Relaxed structures from a DFT study of CH2OH adsorbed on Ir(211)

They can include metastable forms and reference structures, such as a clean host or a free molecule. Learned potentials proposed many of the starting structures, and made any amorphous part.

A slab (CH3Ir72O), relaxed in rev-vdW-DF2 with the first 36 atoms held:
77
Lattice="10.5678 0 0 -2.1136 10.3543 0 0 0 25" pbc="T T F"
Ir 9.511 0.863 6
Ir 7.397 2.589 6
Ir 5.284 4.314 6
Ir 3.17 6.04 6
Ir 1.057 7.766 6
Ir -1.057 9.492 6
Ir 3.523 0 6.788
Ir 1.409 1.726 6.788
Ir -0.705 3.451 6.788
Ir 7.75 5.177 6.788
Ir 5.636 6.903 6.788
Ir 3.523 8.629 6.788
Ir 5.988 0.863 7.575
Ir 3.875 2.589 7.575
Ir 1.761 4.314 7.575
Ir -0.352 6.04 7.575
Ir 8.102 7.766 7.575
Ir 5.988 9.492 7.575
Ir 0 0 8.363
Ir 8.454 1.726 8.363
Ir 6.341 3.451 8.363
Ir 4.227 5.177 8.363
Ir 2.114 6.903 8.363
Ir 0 8.629 8.363
Ir 2.466 0.863 9.151
Ir 0.352 2.589 9.151
Ir 8.806 4.314 9.151
Ir 6.693 6.04 9.151
Ir 4.579 7.766 9.151
Ir 2.466 9.492 9.151
Ir 7.045 0 9.938
Ir 4.932 1.726 9.938
Ir 2.818 3.451 9.938
Ir 0.705 5.177 9.938
Ir -1.409 6.903 9.938
Ir 7.045 8.629 9.938
Ir 9.497 0.844 10.721
Ir 7.382 2.57 10.719
Ir 5.272 4.293 10.72
Ir 3.155 6.022 10.715
Ir 1.035 7.747 10.714
Ir -1.072 9.472 10.719
Ir 1.391 1.7 11.455
Ir 9.842 3.425 11.452
Ir 7.733 5.151 11.457
Ir 5.615 6.875 11.457
Ir 3.499 8.602 11.46
Ir 1.387 10.33 11.457
Ir 1.766 4.323 12.248
Ir 5.99 0.871 12.257
Ir 3.879 2.603 12.263
Ir -0.331 6.03 12.281
Ir 8.107 7.771 12.256
Ir 5.994 9.497 12.253
Ir 6.346 3.452 13.15
Ir 4.224 5.17 13.133
Ir 2.116 6.911 13.122
Ir -0.001 8.629 13.144
Ir 0.001 0.004 13.152
Ir 8.452 1.727 13.154
Ir 2.46 0.843 13.783
Ir 0.333 2.565 13.77
Ir 8.806 4.304 13.777
Ir 6.677 6.028 13.777
Ir 4.571 7.755 13.781
Ir 2.455 9.478 13.78
Ir 4.883 1.646 14.502
Ir 2.739 3.377 14.54
Ir 0.65 5.141 14.541
Ir 9.081 6.84 14.5
Ir 6.986 8.556 14.502
Ir 4.871 10.282 14.499
H 2.363 6.327 16.048
C 2.868 4.402 16.327
O 1.895 5.51 16.341
H 3.869 4.809 16.522
H 2.542 3.72 17.126

A slab (CH3Ir72O), relaxed in rev-vdW-DF2 with the first 36 atoms held:
77
Lattice="10.5678 0 0 -2.1136 10.3543 0 0 0 25" pbc="T T F"
Ir 9.511 0.863 6
Ir 7.397 2.589 6
Ir 5.284 4.314 6
Ir 3.17 6.04 6
Ir 1.057 7.766 6
Ir -1.057 9.492 6
Ir 3.523 0 6.788
Ir 1.409 1.726 6.788
Ir -0.705 3.451 6.788
Ir 7.75 5.177 6.788
Ir 5.636 6.903 6.788
Ir 3.523 8.629 6.788
Ir 5.988 0.863 7.575
Ir 3.875 2.589 7.575
Ir 1.761 4.314 7.575
Ir -0.352 6.04 7.575
Ir 8.102 7.766 7.575
Ir 5.988 9.492 7.575
Ir 0 0 8.363
Ir 8.454 1.726 8.363
Ir 6.341 3.451 8.363
Ir 4.227 5.177 8.363
Ir 2.114 6.903 8.363
Ir 0 8.629 8.363
Ir 2.466 0.863 9.151
Ir 0.352 2.589 9.151
Ir 8.806 4.314 9.151
Ir 6.693 6.04 9.151
Ir 4.579 7.766 9.151
Ir 2.466 9.492 9.151
Ir 7.045 0 9.938
Ir 4.932 1.726 9.938
Ir 2.818 3.451 9.938
Ir 0.705 5.177 9.938
Ir -1.409 6.903 9.938
Ir 7.045 8.629 9.938
Ir 9.495 0.845 10.718
Ir 7.386 2.569 10.72
Ir 5.267 4.297 10.72
Ir 3.15 6.021 10.72
Ir 1.042 7.746 10.72
Ir -1.071 9.474 10.72
Ir 1.387 1.701 11.457
Ir 9.848 3.429 11.454
Ir 7.727 5.148 11.457
Ir 5.615 6.88 11.457
Ir 3.5 8.606 11.459
Ir 1.391 10.33 11.454
Ir 5.996 0.879 12.255
Ir 3.88 2.593 12.256
Ir 1.79 4.3 12.297
Ir -0.34 6.044 12.258
Ir 8.109 7.772 12.253
Ir 5.987 9.503 12.258
Ir 6.333 3.443 13.143
Ir 4.236 5.186 13.136
Ir 2.116 6.908 13.148
Ir 0.001 8.63 13.149
Ir 10.566 0.001 13.152
Ir 8.457 1.73 13.152
Ir 2.443 0.836 13.771
Ir 0.33 2.576 13.775
Ir 8.787 4.305 13.776
Ir 6.687 6.033 13.776
Ir 4.571 7.751 13.777
Ir 2.458 9.49 13.78
Ir 2.765 3.413 14.529
Ir 0.623 5.112 14.502
Ir 9.1 6.833 14.502
Ir 6.984 8.557 14.498
Ir 4.881 10.28 14.501
Ir 4.85 1.647 14.563
C 4.673 2.391 16.48
O 3.396 3.141 16.635
H 5.456 3.137 16.673
H 2.727 2.534 17.006
H 4.695 1.587 17.23

A slab (CH3Ir72O), relaxed in rev-vdW-DF2 with the first 36 atoms held:
77
Lattice="10.5678 0 0 -2.1136 10.3543 0 0 0 25" pbc="T T F"
Ir 9.511 0.863 6
Ir 7.397 2.589 6
Ir 5.284 4.314 6
Ir 3.17 6.04 6
Ir 1.057 7.766 6
Ir -1.057 9.492 6
Ir 3.523 0 6.788
Ir 1.409 1.726 6.788
Ir -0.705 3.451 6.788
Ir 7.75 5.177 6.788
Ir 5.636 6.903 6.788
Ir 3.523 8.629 6.788
Ir 5.988 0.863 7.575
Ir 3.875 2.589 7.575
Ir 1.761 4.314 7.575
Ir -0.352 6.04 7.575
Ir 8.102 7.766 7.575
Ir 5.988 9.492 7.575
Ir 0 0 8.363
Ir 8.454 1.726 8.363
Ir 6.341 3.451 8.363
Ir 4.227 5.177 8.363
Ir 2.114 6.903 8.363
Ir 0 8.629 8.363
Ir 2.466 0.863 9.151
Ir 0.352 2.589 9.151
Ir 8.806 4.314 9.151
Ir 6.693 6.04 9.151
Ir 4.579 7.766 9.151
Ir 2.466 9.492 9.151
Ir 7.045 0 9.938
Ir 4.932 1.726 9.938
Ir 2.818 3.451 9.938
Ir 0.705 5.177 9.938
Ir -1.409 6.903 9.938
Ir 7.045 8.629 9.938
Ir 9.495 0.847 10.714
Ir 7.38 2.57 10.719
Ir 5.269 4.295 10.719
Ir 3.154 6.019 10.717
Ir 1.044 7.746 10.715
Ir -1.072 9.471 10.717
Ir 1.385 1.698 11.461
Ir 9.84 3.429 11.459
Ir 7.733 5.153 11.457
Ir 5.614 6.881 11.456
Ir 3.505 8.602 11.459
Ir 1.391 10.325 11.459
Ir 6.005 0.863 12.267
Ir 3.884 2.592 12.255
Ir 1.763 4.319 12.259
Ir -0.342 6.056 12.257
Ir 8.1 7.78 12.263
Ir 6 9.501 12.256
Ir 0.004 0.01 13.129
Ir 8.46 1.728 13.136
Ir 2.112 6.901 13.141
Ir 0.001 8.625 13.132
Ir 6.342 3.447 13.151
Ir 4.225 5.175 13.155
Ir 2.463 0.856 13.78
Ir 0.345 2.581 13.78
Ir 8.798 4.305 13.782
Ir 6.659 6 13.762
Ir 4.564 7.74 13.775
Ir 2.453 9.474 13.779
Ir 4.876 1.647 14.501
Ir 2.763 3.381 14.501
Ir 0.645 5.109 14.503
Ir 9.057 6.838 14.547
Ir 4.871 10.27 14.519
Ir 7.019 8.543 14.593
H 6.214 9.77 15.623
H -0.907 9.57 15.788
C 8.456 8.103 16.083
O -1.294 9.074 16.551
H 8.033 7.562 16.946

A slab (CH3Ir72O), relaxed in rev-vdW-DF2 with the first 36 atoms held:
77
Lattice="10.5678 0 0 -2.1136 10.3543 0 0 0 25" pbc="T T F"
Ir 9.511 0.863 6
Ir 7.397 2.589 6
Ir 5.284 4.314 6
Ir 3.17 6.04 6
Ir 1.057 7.766 6
Ir -1.057 9.492 6
Ir 3.523 0 6.788
Ir 1.409 1.726 6.788
Ir -0.705 3.451 6.788
Ir 7.75 5.177 6.788
Ir 5.636 6.903 6.788
Ir 3.523 8.629 6.788
Ir 5.988 0.863 7.575
Ir 3.875 2.589 7.575
Ir 1.761 4.314 7.575
Ir -0.352 6.04 7.575
Ir 8.102 7.766 7.575
Ir 5.988 9.492 7.575
Ir 0 0 8.363
Ir 8.454 1.726 8.363
Ir 6.341 3.451 8.363
Ir 4.227 5.177 8.363
Ir 2.114 6.903 8.363
Ir 0 8.629 8.363
Ir 2.466 0.863 9.151
Ir 0.352 2.589 9.151
Ir 8.806 4.314 9.151
Ir 6.693 6.04 9.151
Ir 4.579 7.766 9.151
Ir 2.466 9.492 9.151
Ir 7.045 0 9.938
Ir 4.932 1.726 9.938
Ir 2.818 3.451 9.938
Ir 0.705 5.177 9.938
Ir -1.409 6.903 9.938
Ir 7.045 8.629 9.938
Ir 9.497 0.845 10.721
Ir 7.382 2.571 10.721
Ir 5.27 4.295 10.716
Ir 3.157 6.018 10.719
Ir 1.039 7.748 10.721
Ir -1.073 9.475 10.715
Ir 1.389 1.7 11.455
Ir 9.842 3.425 11.459
Ir 7.729 5.151 11.457
Ir 5.616 6.876 11.454
Ir 3.499 8.599 11.453
Ir 1.387 10.328 11.455
Ir 5.996 0.863 12.256
Ir 3.878 2.594 12.255
Ir 1.763 4.327 12.267
Ir -0.343 6.049 12.259
Ir 8.107 7.771 12.25
Ir 5.989 9.499 12.254
Ir 8.455 1.724 13.146
Ir 6.34 3.448 13.144
Ir 4.229 5.175 13.148
Ir 2.113 6.897 13.13
Ir 8.453 10.352 13.145
Ir -0.002 8.628 13.154
Ir 2.452 0.839 13.775
Ir 0.342 2.571 13.785
Ir 8.802 4.305 13.786
Ir 6.672 6.019 13.775
Ir 4.567 7.753 13.775
Ir 2.457 9.474 13.775
Ir 4.871 1.648 14.498
Ir 2.776 3.356 14.495
Ir 0.655 5.1 14.544
Ir 9.073 6.842 14.493
Ir 6.984 8.55 14.496
Ir 4.871 10.276 14.504
H 0.405 7.538 16.328
C 1.292 5.806 16.413
H 2.306 5.455 16.648
O 1.284 7.185 16.589
H 0.537 5.274 17.032
